Relaxed structures from a DFT study of an adatom of Sb on free-standing monolayer 1T-SnS2

They can include metastable forms and reference structures, such as a clean host or a free molecule. Learned potentials proposed many of the starting structures, and made any amorphous part.

A slab (S72SbSn36, charge +1), relaxed in r2SCAN+rVV10:
109
Lattice="21.931 0 0 -10.9655 18.9928 0 0 0 19" pbc="T T F"
S 1.869 1.037 7.103
S 20.063 1.037 7.106
S 5.567 1.089 7.126
S 16.367 1.088 7.133
S 0.001 4.212 7.121
S 9.158 1.064 7.213
S 12.777 1.064 7.215
S 3.677 4.221 7.152
S 7.339 4.243 7.193
S 10.966 4.235 7.219
S 14.594 4.241 7.195
S 18.255 4.22 7.153
S -1.832 7.382 7.164
S 1.835 7.383 7.166
S 5.493 7.388 7.194
S 9.146 7.398 7.221
S 12.786 7.397 7.22
S 16.439 7.387 7.191
S -3.657 10.557 7.194
S 0.002 10.555 7.184
S 3.66 10.557 7.198
S 7.311 10.558 7.221
S 10.966 10.56 7.227
S 14.621 10.557 7.216
S -5.487 13.733 7.233
S -1.827 13.721 7.208
S 1.83 13.722 7.211
S 5.488 13.734 7.239
S 9.115 13.724 7.244
S 12.815 13.724 7.242
S -3.659 16.884 7.224
S 0.002 16.89 7.219
S 3.661 16.884 7.23
S 10.964 16.827 7.253
S -7.34 16.89 7.284
S 7.338 16.89 7.29
Sn 0.002 0.03 8.456
Sn 3.792 0.079 8.537
Sn 18.142 0.08 8.547
Sn -1.833 3.178 8.585
Sn 1.836 3.178 8.585
Sn 5.514 3.201 8.63
Sn 16.419 3.201 8.633
Sn -3.654 6.336 8.635
Sn 0.001 6.33 8.614
Sn 3.656 6.336 8.638
Sn -1.823 9.495 8.643
Sn 1.825 9.495 8.646
Sn 7.356 0.004 8.674
Sn 10.966 0.005 8.693
Sn 14.576 0.004 8.68
Sn 9.149 3.179 8.684
Sn 12.783 3.18 8.686
Sn 7.316 6.346 8.678
Sn 10.966 6.342 8.697
Sn 14.616 6.345 8.677
Sn -5.473 9.492 8.663
Sn 5.475 9.492 8.668
Sn 9.133 9.496 8.693
Sn 12.8 9.496 8.691
Sn -7.288 12.643 8.705
Sn 7.289 12.643 8.71
Sn 10.966 12.634 8.704
Sn -3.644 12.659 8.676
Sn 0.001 12.658 8.667
Sn 3.646 12.659 8.681
Sn 12.798 15.745 8.75
Sn -5.457 15.823 8.719
Sn -1.817 15.823 8.681
Sn 1.818 15.823 8.684
Sn 5.458 15.823 8.727
Sn 9.133 15.745 8.752
S 0.002 2.042 10.027
S 3.651 2.098 10.063
S 7.299 2.12 10.123
S 14.633 2.121 10.127
S 18.284 2.101 10.068
S -1.817 5.244 10.081
S 1.819 5.243 10.082
S 5.467 5.269 10.119
S 16.466 5.271 10.119
S -3.638 8.426 10.116
S 0 8.42 10.101
S 3.639 8.425 10.119
S 7.296 8.439 10.149
S 14.637 8.44 10.146
S -5.46 11.591 10.15
S -1.82 11.595 10.13
S 1.82 11.594 10.132
S 0 14.767 10.147
S -5.488 17.984 10.123
S 5.488 17.985 10.131
S 10.965 2.119 10.157
S 9.132 5.282 10.153
S 12.8 5.283 10.154
S 10.967 8.448 10.16
S 5.46 11.591 10.155
S 9.121 11.593 10.168
S 12.813 11.593 10.166
S 10.966 14.703 10.229
S -7.264 14.753 10.193
S -3.635 14.775 10.163
S 3.635 14.775 10.168
S 7.268 14.752 10.198
S -9.21 17.902 10.184
S -1.824 17.94 10.157
S 1.824 17.941 10.161
S 9.212 17.902 10.188
Sb 10.967 17.8 11.897

A slab (S72SbSn36, charge +1, net moment 2 μB), relaxed in r2SCAN+rVV10:
109
Lattice="21.931 0 0 -10.9655 18.9928 0 0 0 19" pbc="T T F"
S 1.874 1.081 6.825
S 16.403 1.081 6.827
S 9.139 13.66 6.823
S 20.103 1.035 6.888
S 5.497 1.057 6.864
S 9.139 1.055 6.87
S 12.781 1.057 6.866
S 0.001 4.215 6.874
S 3.665 4.229 6.863
S 7.315 4.221 6.867
S 10.963 4.221 6.868
S 14.612 4.229 6.865
S 18.276 4.215 6.875
S -1.827 7.382 6.878
S 1.828 7.384 6.875
S 5.485 7.384 6.869
S 9.139 7.379 6.866
S 12.793 7.383 6.869
S 16.449 7.384 6.875
S 7.307 10.536 6.862
S 10.971 10.536 6.862
S -3.654 10.55 6.877
S 0.001 10.55 6.877
S 3.657 10.551 6.875
S 14.621 10.55 6.874
S -5.485 13.717 6.877
S -1.827 13.716 6.878
S 1.831 13.718 6.878
S 5.488 13.719 6.874
S 12.789 13.718 6.873
S -7.314 16.884 6.873
S -3.655 16.882 6.875
S 0.002 16.882 6.876
S 3.661 16.884 6.876
S 7.333 16.892 6.892
S 10.945 16.891 6.89
Sn 3.691 0.003 8.328
Sn 7.321 -0.001 8.339
Sn 10.956 -0.001 8.34
Sn 14.585 0.004 8.33
Sn 0.096 0.056 8.26
Sn 18.18 0.057 8.261
Sn -1.826 3.182 8.341
Sn 1.851 3.193 8.328
Sn 5.495 3.171 8.332
Sn 9.139 3.166 8.337
Sn 12.782 3.171 8.334
Sn 16.426 3.194 8.33
Sn -3.656 6.339 8.342
Sn 0.002 6.34 8.342
Sn 3.662 6.337 8.338
Sn 7.313 6.328 8.336
Sn 10.965 6.328 8.337
Sn 14.616 6.338 8.339
Sn -5.48 9.496 8.342
Sn -1.827 9.499 8.344
Sn 1.827 9.496 8.342
Sn 5.479 9.485 8.337
Sn 9.139 9.48 8.331
Sn 12.798 9.485 8.337
Sn 7.297 12.625 8.327
Sn 10.981 12.625 8.326
Sn -7.302 12.655 8.34
Sn -3.652 12.659 8.344
Sn -0.002 12.659 8.345
Sn 3.649 12.655 8.342
Sn 9.139 15.708 8.26
Sn -9.123 15.817 8.34
Sn -5.473 15.823 8.341
Sn -1.827 15.824 8.343
Sn 1.82 15.823 8.343
Sn 5.47 15.818 8.343
S 0.01 2.096 9.787
S 3.655 2.108 9.792
S 7.31 2.109 9.804
S 10.967 2.109 9.805
S 14.623 2.108 9.794
S 18.267 2.096 9.788
S -1.827 5.27 9.811
S 1.829 5.275 9.806
S 5.483 5.274 9.803
S 9.138 5.274 9.804
S 12.794 5.274 9.804
S 16.448 5.276 9.808
S -3.654 8.44 9.811
S 0 8.44 9.811
S 3.655 8.44 9.808
S 7.312 8.44 9.802
S 10.966 8.44 9.803
S 14.622 8.441 9.809
S -5.482 11.606 9.81
S -1.827 11.606 9.812
S 1.829 11.606 9.811
S 5.484 11.604 9.806
S 9.139 11.606 9.79
S 12.794 11.604 9.805
S -7.314 14.773 9.81
S -3.656 14.77 9.811
S 0.001 14.77 9.812
S 3.661 14.773 9.812
S 7.329 14.768 9.787
S 10.95 14.768 9.786
S -5.482 17.936 9.806
S -1.827 17.935 9.81
S 1.828 17.936 9.808
S 9.14 17.939 9.764
S -9.145 17.952 9.786
S 5.492 17.952 9.788
Sb 9.159 18.026 12.177

A slab (S72SbSn36, charge +1), relaxed in HSE06:
109
Lattice="21.9573 0 0 -10.9787 19.0156 0 0 0 19" pbc="T T F"
S 9.146 1.061 7.648
S 12.81 1.061 7.646
S 10.979 4.225 7.644
S 5.493 7.39 7.644
S 9.149 7.394 7.643
S 12.809 7.394 7.644
S 16.465 7.391 7.646
S -3.662 10.564 7.631
S -0.001 10.562 7.63
S 3.661 10.563 7.627
S 7.325 10.563 7.643
S 14.633 10.564 7.647
S -1.833 13.735 7.632
S 1.831 13.735 7.629
S -0.001 16.905 7.631
S 1.944 1.121 7.708
S 5.477 1.054 7.713
S 16.48 1.054 7.71
S 20.013 1.122 7.706
S 3.653 4.215 7.71
S 7.316 4.223 7.657
S 14.642 4.223 7.657
S 18.306 4.215 7.711
S -1.823 7.389 7.659
S 1.823 7.389 7.657
S 10.979 10.568 7.657
S -5.492 13.743 7.662
S 5.491 13.742 7.656
S 9.154 13.744 7.709
S 12.804 13.745 7.712
S 10.979 16.771 7.707
S -3.669 16.9 7.662
S 3.668 16.9 7.658
S 0 4.204 7.764
S -7.339 16.914 7.769
S 7.337 16.913 7.763
Sn -0.001 0 8.602
Sn 5.52 3.187 9.141
Sn 9.158 3.175 9.105
Sn 12.8 3.175 9.104
Sn 16.438 3.186 9.14
Sn 7.329 6.343 9.103
Sn 10.979 6.338 9.095
Sn 14.629 6.342 9.104
Sn -3.676 6.376 9.117
Sn 0 6.383 9.142
Sn 3.677 6.376 9.115
Sn -5.487 9.509 9.091
Sn -1.831 9.52 9.086
Sn 1.831 9.52 9.084
Sn 5.487 9.509 9.087
Sn 9.15 9.497 9.102
Sn 12.808 9.497 9.104
Sn -7.296 12.643 9.119
Sn 7.295 12.643 9.114
Sn 10.978 12.641 9.141
Sn -3.649 12.67 9.088
Sn 0 12.677 9.077
Sn 3.649 12.669 9.083
Sn -5.451 15.824 9.147
Sn -1.818 15.841 9.088
Sn 1.818 15.841 9.085
Sn 5.45 15.823 9.141
Sn -3.619 19.012 9.12
Sn 0 19.013 9.091
Sn 3.619 19.011 9.116
Sn -1.863 3.256 9.235
Sn 1.864 3.257 9.235
Sn -9.092 15.773 9.237
Sn 9.09 15.772 9.234
Sn -7.227 19.003 9.238
Sn 7.227 19 9.235
S 10.979 2.109 10.549
S 3.666 8.48 10.549
S 7.316 8.453 10.546
S 14.641 8.452 10.548
S -1.824 11.623 10.537
S 1.825 11.623 10.535
S 5.468 11.601 10.548
S 0.001 14.783 10.537
S 3.669 2.12 10.635
S 7.338 2.118 10.573
S 14.62 2.116 10.571
S 18.289 2.117 10.633
S 5.503 5.297 10.57
S 9.155 5.286 10.551
S 12.803 5.285 10.551
S 16.455 5.296 10.571
S -1.867 5.377 10.614
S 1.869 5.378 10.613
S 10.978 8.445 10.551
S -3.665 8.479 10.551
S 0.001 8.488 10.56
S -5.468 11.601 10.553
S 9.142 11.601 10.569
S 12.813 11.601 10.572
S -7.258 14.71 10.617
S 7.256 14.708 10.612
S -3.628 14.771 10.564
S 3.628 14.77 10.559
S 10.977 14.778 10.634
S -5.389 17.946 10.617
S 1.803 17.95 10.551
S 5.388 17.944 10.613
S -1.802 17.95 10.553
S 0.002 2.579 10.878
S -8.75 17.729 10.883
S 8.746 17.723 10.877
Sb 0 0 11.373

A slab (S72SbSn36, charge +1), relaxed in HSE06:
109
Lattice="21.9573 0 0 -10.9787 19.0156 0 0 0 19" pbc="T T F"
S 1.866 1.023 7.111
S 20.092 1.024 7.109
S 5.57 1.086 7.102
S 16.387 1.087 7.099
S 0.001 4.216 7.116
S 3.671 4.222 7.136
S 7.338 4.247 7.146
S 14.62 4.247 7.146
S 18.287 4.223 7.135
S 9.165 1.055 7.172
S 12.792 1.055 7.171
S 10.979 4.239 7.157
S -1.83 7.396 7.166
S 1.83 7.396 7.165
S 5.489 7.403 7.169
S 9.152 7.416 7.172
S 12.806 7.417 7.173
S 16.469 7.403 7.17
S -3.655 10.573 7.205
S 0 10.568 7.201
S 3.656 10.572 7.202
S 7.312 10.577 7.206
S 10.98 10.586 7.207
S 14.646 10.577 7.208
S -5.487 13.747 7.242
S -1.828 13.732 7.223
S 1.828 13.732 7.221
S 5.488 13.747 7.239
S 9.123 13.746 7.246
S 12.836 13.746 7.247
S -3.662 16.894 7.22
S 0 16.897 7.211
S 3.662 16.894 7.218
S 10.979 16.838 7.258
S -7.348 16.911 7.291
S 7.35 16.911 7.288
Sn 0 0.012 8.466
Sn 3.804 0.079 8.51
Sn 18.154 0.079 8.506
Sn 7.366 0.003 8.635
Sn 10.979 0.005 8.643
Sn 14.592 0.003 8.633
Sn -1.833 3.175 8.56
Sn 1.833 3.175 8.562
Sn 5.519 3.204 8.586
Sn 9.16 3.184 8.61
Sn 12.798 3.184 8.609
Sn 16.439 3.204 8.584
Sn -3.658 6.341 8.605
Sn 0 6.335 8.599
Sn 3.659 6.341 8.605
Sn 7.325 6.353 8.614
Sn 10.979 6.352 8.618
Sn 14.633 6.353 8.615
Sn -5.48 9.503 8.645
Sn -1.826 9.504 8.643
Sn 1.827 9.505 8.642
Sn 5.481 9.503 8.642
Sn 9.143 9.509 8.648
Sn 12.815 9.509 8.649
Sn -7.297 12.659 8.694
Sn -3.649 12.673 8.677
Sn 0 12.672 8.67
Sn 3.65 12.674 8.674
Sn 7.297 12.66 8.691
Sn 10.979 12.653 8.685
Sn -5.465 15.841 8.708
Sn -1.819 15.841 8.671
Sn 1.82 15.842 8.669
Sn 5.466 15.842 8.705
Sn 9.15 15.766 8.748
Sn 12.808 15.766 8.75
S 0 2.05 9.992
S 3.661 2.095 10.016
S 18.296 2.095 10.013
S -1.824 5.247 10.041
S 1.825 5.247 10.041
S 7.316 2.13 10.053
S 10.979 2.13 10.072
S 14.642 2.129 10.052
S 5.483 5.275 10.056
S 9.148 5.287 10.063
S 12.81 5.287 10.064
S 16.475 5.274 10.056
S -3.65 8.427 10.084
S 0.001 8.424 10.079
S 3.651 8.428 10.082
S 7.311 8.439 10.087
S 10.979 8.447 10.087
S 14.647 8.438 10.089
S -5.469 11.6 10.125
S -1.823 11.607 10.117
S 1.825 11.607 10.115
S 5.47 11.6 10.122
S 9.131 11.596 10.125
S 12.826 11.596 10.126
S -3.638 14.796 10.141
S 0.001 14.79 10.125
S 3.64 14.796 10.138
S -5.489 18.013 10.085
S -1.822 17.974 10.109
S 1.823 17.974 10.108
S 5.49 18.013 10.082
S 10.978 14.708 10.205
S -7.269 14.768 10.17
S 7.27 14.768 10.167
S -9.241 17.914 10.172
S 9.24 17.915 10.17
Sb 10.977 17.79 11.901

A slab (S72SbSn36, charge +1, net moment 2 μB), relaxed in HSE06:
109
Lattice="21.9573 0 0 -10.9787 19.0156 0 0 0 19" pbc="T T F"
S 1.871 1.082 6.817
S 5.503 1.062 6.848
S 12.796 1.062 6.848
S 16.427 1.082 6.817
S 3.67 4.236 6.848
S 14.629 4.236 6.849
S 7.317 10.552 6.846
S 10.982 10.551 6.847
S 9.149 13.685 6.814
S 20.128 1.029 6.893
S 9.149 1.06 6.853
S 0 4.219 6.86
S 7.324 4.229 6.852
S 10.975 4.229 6.853
S 18.299 4.219 6.861
S -1.829 7.392 6.859
S 1.831 7.394 6.856
S 5.492 7.395 6.853
S 9.15 7.391 6.852
S 12.807 7.395 6.854
S 16.468 7.394 6.857
S -3.66 10.565 6.857
S 0.001 10.565 6.856
S 3.662 10.566 6.855
S 14.637 10.566 6.856
S -5.493 13.737 6.857
S -1.829 13.735 6.856
S 1.834 13.737 6.857
S 5.496 13.739 6.858
S 12.803 13.739 6.859
S -7.326 16.908 6.859
S -3.66 16.906 6.856
S 0.002 16.906 6.856
S 3.667 16.908 6.859
S 7.346 16.92 6.893
S 10.953 16.919 6.893
Sn 9.15 15.731 8.248
Sn 3.697 0.007 8.298
Sn 7.33 0.002 8.305
Sn 10.969 0.002 8.305
Sn 14.601 0.007 8.298
Sn 0.099 0.059 8.251
Sn 18.199 0.059 8.25
Sn -1.829 3.188 8.315
Sn 1.854 3.2 8.299
Sn 5.502 3.178 8.302
Sn 9.149 3.173 8.307
Sn 12.796 3.178 8.303
Sn 16.445 3.201 8.299
Sn -3.661 6.349 8.308
Sn 0.002 6.349 8.308
Sn 3.666 6.348 8.305
Sn 7.321 6.339 8.307
Sn 10.977 6.339 8.307
Sn 14.633 6.348 8.306
Sn -5.487 9.51 8.306
Sn -1.829 9.512 8.308
Sn 1.828 9.51 8.306
Sn 5.486 9.499 8.304
Sn 9.149 9.494 8.301
Sn 12.813 9.499 8.305
Sn 7.306 12.642 8.296
Sn 10.993 12.642 8.296
Sn -7.311 12.672 8.307
Sn -3.656 12.677 8.307
Sn -0.002 12.677 8.307
Sn 3.653 12.672 8.306
Sn -9.133 15.839 8.313
Sn -5.48 15.844 8.307
Sn -1.829 15.845 8.305
Sn 1.821 15.844 8.307
Sn 5.475 15.839 8.313
S 0.013 2.107 9.749
S 3.66 2.114 9.746
S 14.638 2.114 9.747
S 18.286 2.107 9.749
S 9.149 11.622 9.744
S 7.333 14.784 9.746
S 10.966 14.784 9.746
S -9.149 17.975 9.748
S 5.49 17.975 9.747
S 7.319 2.113 9.757
S 10.979 2.113 9.757
S -1.829 5.282 9.764
S 1.831 5.286 9.759
S 5.489 5.283 9.757
S 9.149 5.283 9.759
S 12.81 5.283 9.758
S 16.467 5.286 9.76
S -3.658 8.453 9.76
S 0 8.453 9.76
S 3.658 8.454 9.759
S 7.319 8.454 9.756
S 10.979 8.454 9.757
S 14.64 8.454 9.76
S -5.488 11.623 9.759
S -1.829 11.622 9.759
S 1.83 11.623 9.759
S 5.488 11.62 9.757
S 12.811 11.62 9.758
S -7.321 14.792 9.762
S -3.659 14.79 9.759
S 0.001 14.79 9.759
S 3.662 14.792 9.762
S -5.486 17.96 9.758
S -1.829 17.958 9.759
S 1.828 17.96 9.758
S 9.149 17.961 9.76
Sb 9.156 17.982 12.186

A slab (S72SbSn36, net moment 1 μB), relaxed in HSE06:
109
Lattice="21.9573 0 0 -10.9787 19.0156 0 0 0 19" pbc="T T F"
S 1.887 1.092 7.125
S 10.977 16.836 7.125
S 5.506 1.066 7.203
S 9.157 1.056 7.233
S 20.013 1.123 7.233
S 7.333 4.234 7.235
S 10.983 4.226 7.248
S 3.704 4.261 7.206
S 9.15 7.395 7.249
S 12.81 7.391 7.247
S 10.979 10.549 7.235
S -3.652 10.561 7.246
S 14.643 10.558 7.232
S -5.475 13.721 7.211
S -1.819 13.728 7.239
S 9.141 13.678 7.207
S 12.809 13.716 7.203
S -7.303 16.894 7.167
S -3.642 16.898 7.211
S 0.007 16.899 7.246
S 16.432 1.04 7.259
S 12.799 1.054 7.255
S -0.021 4.225 7.308
S 14.63 4.231 7.255
S 18.295 4.265 7.259
S -1.818 7.398 7.276
S 1.826 7.397 7.277
S 5.493 7.404 7.26
S 16.466 7.405 7.254
S 0.008 10.563 7.264
S 3.66 10.565 7.273
S 7.314 10.558 7.26
S 1.835 13.728 7.265
S 5.486 13.737 7.277
S 3.664 16.892 7.277
S 7.309 16.922 7.308
Sn -10.951 19 8.431
Sn 1.925 3.207 8.618
Sn 9.164 15.746 8.618
Sn -9.131 15.843 8.623
Sn -5.484 15.844 8.645
Sn -7.307 19.003 8.623
Sn 18.226 0.048 8.725
Sn 5.517 3.166 8.674
Sn 9.155 3.166 8.692
Sn 12.799 3.168 8.708
Sn 16.44 3.186 8.712
Sn 20.051 3.209 8.725
Sn 0 6.349 8.746
Sn 7.325 6.339 8.702
Sn 10.98 6.338 8.702
Sn 14.635 6.348 8.708
Sn -3.67 6.366 8.725
Sn 3.669 6.357 8.715
Sn -5.49 9.518 8.695
Sn -1.828 9.513 8.713
Sn 1.83 9.512 8.724
Sn 5.491 9.507 8.721
Sn 9.152 9.503 8.703
Sn 12.814 9.505 8.692
Sn -7.311 12.678 8.665
Sn -3.656 12.678 8.681
Sn 0.001 12.677 8.707
Sn 3.657 12.676 8.724
Sn 7.309 12.66 8.715
Sn 10.996 12.655 8.674
Sn -1.829 15.844 8.681
Sn 1.826 15.843 8.714
Sn 5.481 15.842 8.747
Sn -3.656 19.009 8.666
Sn -0.009 19.012 8.696
Sn 3.631 19.012 8.725
S -9.157 17.964 10.043
S 3.681 2.092 10.101
S 7.318 2.107 10.131
S 5.497 5.269 10.142
S 9.148 5.28 10.149
S 10.981 8.454 10.149
S -5.492 11.635 10.133
S 9.165 11.622 10.142
S 12.813 11.626 10.131
S -7.327 14.801 10.097
S -3.667 14.795 10.121
S 11.008 14.783 10.101
S -5.502 17.961 10.098
S -1.843 17.956 10.134
S -0.097 2.102 10.189
S 10.967 2.11 10.151
S 14.604 2.119 10.167
S 18.233 2.151 10.2
S -1.844 5.323 10.189
S 1.852 5.274 10.158
S 12.802 5.286 10.154
S 16.447 5.31 10.166
S 7.328 8.447 10.16
S -3.672 8.476 10.165
S 0.006 8.462 10.181
S 3.665 8.451 10.175
S 14.635 8.464 10.15
S -1.836 11.63 10.153
S 1.828 11.622 10.172
S 5.493 11.617 10.176
S -0.011 14.791 10.153
S 3.654 14.78 10.182
S 7.338 14.776 10.158
S 1.803 17.959 10.166
S 5.448 17.952 10.19
S 9.11 18.049 10.189
Sb 20.898 0.612 11.875

A slab (S72SbSn36, charge -1), relaxed in r2SCAN+rVV10:
109
Lattice="21.931 0 0 -10.9655 18.9928 0 0 0 19" pbc="T T F"
S 16.331 1.095 7.125
S 7.283 16.766 7.118
S 20.288 1.165 7.208
S 14.576 4.247 7.24
S 5.471 13.697 7.246
S 9.138 13.664 7.226
S 3.619 16.864 7.21
S 1.887 1.05 7.274
S 5.513 1.06 7.297
S 9.128 1.052 7.288
S 12.77 1.058 7.253
S 3.687 4.24 7.291
S 7.313 4.219 7.295
S 10.954 4.225 7.277
S 18.31 4.231 7.319
S 0.023 4.277 7.279
S -1.838 7.396 7.307
S 1.844 7.409 7.301
S 5.482 7.388 7.294
S 9.141 7.386 7.282
S 12.789 7.391 7.28
S 16.463 7.391 7.295
S 3.645 10.543 7.286
S 7.307 10.538 7.27
S 10.969 10.542 7.273
S -3.657 10.551 7.296
S -0.001 10.552 7.299
S 14.629 10.554 7.287
S -5.482 13.714 7.291
S -1.833 13.713 7.292
S 1.799 13.701 7.269
S 12.806 13.726 7.283
S -7.305 16.87 7.296
S -3.653 16.882 7.295
S -0.028 16.868 7.27
S 10.991 16.91 7.307
Sn 7.284 18.978 8.428
Sn 9.109 15.75 8.644
Sn 0.073 0.059 8.73
Sn -1.74 3.2 8.737
Sn 1.867 3.189 8.748
Sn 12.774 3.157 8.733
Sn 16.366 3.179 8.657
Sn 10.967 6.332 8.748
Sn 9.139 9.498 8.742
Sn 12.794 9.497 8.746
Sn 7.293 12.65 8.721
Sn 3.648 12.665 8.738
Sn 10.973 12.658 8.737
Sn 1.822 15.824 8.722
Sn 5.463 15.831 8.676
Sn -0.001 18.985 8.742
Sn 3.648 18.974 8.682
Sn 3.685 0.001 8.767
Sn 7.321 -0.001 8.765
Sn 5.499 3.168 8.769
Sn 9.139 3.163 8.761
Sn -3.65 6.332 8.784
Sn 3.665 6.344 8.771
Sn 7.316 6.335 8.761
Sn 14.621 6.34 8.751
Sn 0.016 6.357 8.776
Sn -5.481 9.496 8.758
Sn -1.828 9.498 8.77
Sn 1.832 9.507 8.768
Sn 5.481 9.499 8.756
Sn -7.31 12.664 8.751
Sn -3.657 12.661 8.759
Sn -0.003 12.662 8.756
Sn -9.134 15.831 8.77
Sn -5.482 15.827 8.761
Sn -1.829 15.825 8.755
S 5.454 17.919 10.122
S 0.072 2.149 10.237
S 3.694 2.126 10.232
S 7.322 2.111 10.234
S 10.971 2.118 10.217
S 14.593 2.085 10.173
S 18.377 2.142 10.247
S -1.811 5.304 10.241
S 1.862 5.301 10.236
S 5.495 5.283 10.232
S 9.151 5.283 10.222
S 12.787 5.267 10.205
S 16.439 5.274 10.213
S -3.665 8.446 10.24
S 10.963 8.442 10.212
S 14.617 8.442 10.221
S 0.016 8.461 10.243
S 3.664 8.452 10.235
S 7.323 8.452 10.219
S -5.491 11.604 10.225
S -1.826 11.612 10.231
S 1.827 11.614 10.225
S 5.494 11.61 10.21
S 9.127 11.609 10.195
S 12.79 11.607 10.214
S -7.313 14.763 10.23
S -3.652 14.773 10.228
S 0 14.772 10.214
S 3.669 14.782 10.182
S 7.278 14.761 10.162
S 10.959 14.766 10.199
S -9.105 17.935 10.231
S -5.46 17.941 10.236
S -1.824 17.933 10.225
S 1.843 17.943 10.185
S 9.218 18.004 10.24
Sb 19.306 0.589 11.882

A slab (S72SbSn36, charge -1), relaxed in r2SCAN+rVV10:
109
Lattice="21.931 0 0 -10.9655 18.9928 0 0 0 19" pbc="T T F"
S 9.133 1.062 7.427
S 12.797 1.063 7.427
S 10.966 4.228 7.43
S -1.829 7.373 7.434
S 1.826 7.372 7.43
S 5.479 7.375 7.424
S 9.142 7.4 7.431
S 12.791 7.401 7.435
S 16.452 7.376 7.432
S -3.65 10.54 7.402
S -0.002 10.54 7.396
S 3.648 10.539 7.394
S 7.315 10.555 7.425
S 14.617 10.556 7.433
S -5.468 13.723 7.442
S -1.822 13.711 7.4
S 1.818 13.711 7.395
S 5.468 13.723 7.432
S -3.653 16.876 7.443
S -0.001 16.877 7.398
S 3.651 16.877 7.438
S 5.468 1.05 7.527
S 16.463 1.052 7.526
S -0.001 4.198 7.517
S 3.644 4.191 7.514
S 7.299 4.214 7.455
S 14.633 4.215 7.458
S 18.287 4.193 7.518
S 10.967 10.596 7.475
S 9.124 13.761 7.529
S 12.81 13.761 7.533
S -7.293 16.881 7.585
S 7.294 16.882 7.579
S 1.851 1.03 7.656
S 20.079 1.031 7.656
S 10.966 16.865 7.708
Sn 9.143 3.173 8.904
Sn 12.787 3.173 8.906
Sn -3.663 6.349 8.921
Sn 0 6.337 8.926
Sn 3.662 6.349 8.915
Sn 7.316 6.339 8.901
Sn 10.965 6.343 8.895
Sn 14.614 6.339 8.907
Sn -5.477 9.498 8.883
Sn -1.827 9.494 8.871
Sn 1.826 9.494 8.866
Sn 5.476 9.497 8.873
Sn 9.14 9.512 8.911
Sn 12.791 9.512 8.915
Sn -7.283 12.645 8.923
Sn 7.283 12.645 8.914
Sn -3.644 12.654 8.876
Sn 0 12.657 8.856
Sn 3.644 12.654 8.867
Sn -1.816 15.822 8.874
Sn 1.815 15.822 8.871
Sn -3.612 18.984 8.922
Sn 0 18.988 8.879
Sn 3.612 18.984 8.92
Sn 0 0.097 8.979
Sn 5.497 3.17 8.977
Sn 16.434 3.17 8.98
Sn 10.965 12.689 9.006
Sn -5.446 15.809 8.959
Sn 5.445 15.809 8.951
Sn -1.838 3.223 9.063
Sn 1.837 3.223 9.06
Sn -9.078 15.786 9.093
Sn 9.077 15.786 9.09
Sn -7.216 18.983 9.102
Sn 7.216 18.982 9.1
S 3.66 8.466 10.35
S -1.813 11.6 10.334
S 1.815 11.6 10.329
S 5.448 11.571 10.35
S 0.001 14.761 10.335
S 7.354 2.119 10.396
S 10.965 2.114 10.357
S 14.576 2.117 10.397
S 5.503 5.305 10.392
S 9.149 5.287 10.363
S 12.78 5.286 10.366
S 16.428 5.303 10.397
S -1.87 5.373 10.435
S 1.872 5.372 10.432
S 7.306 8.447 10.354
S 10.964 8.439 10.37
S 14.622 8.447 10.362
S -3.659 8.465 10.357
S 0.001 8.469 10.353
S -5.448 11.572 10.36
S 9.098 11.576 10.408
S 12.831 11.576 10.413
S 3.601 14.75 10.364
S 7.192 14.651 10.444
S -3.601 14.751 10.372
S -1.783 17.932 10.361
S 1.783 17.931 10.358
S 3.701 2.164 10.508
S 18.23 2.162 10.509
S -7.193 14.652 10.452
S -5.31 17.918 10.46
S 5.309 17.916 10.455
S 0 2.417 10.563
S 10.964 14.781 10.552
S -8.591 17.629 10.814
S 8.588 17.626 10.811
Sb 10.964 18.156 11.606
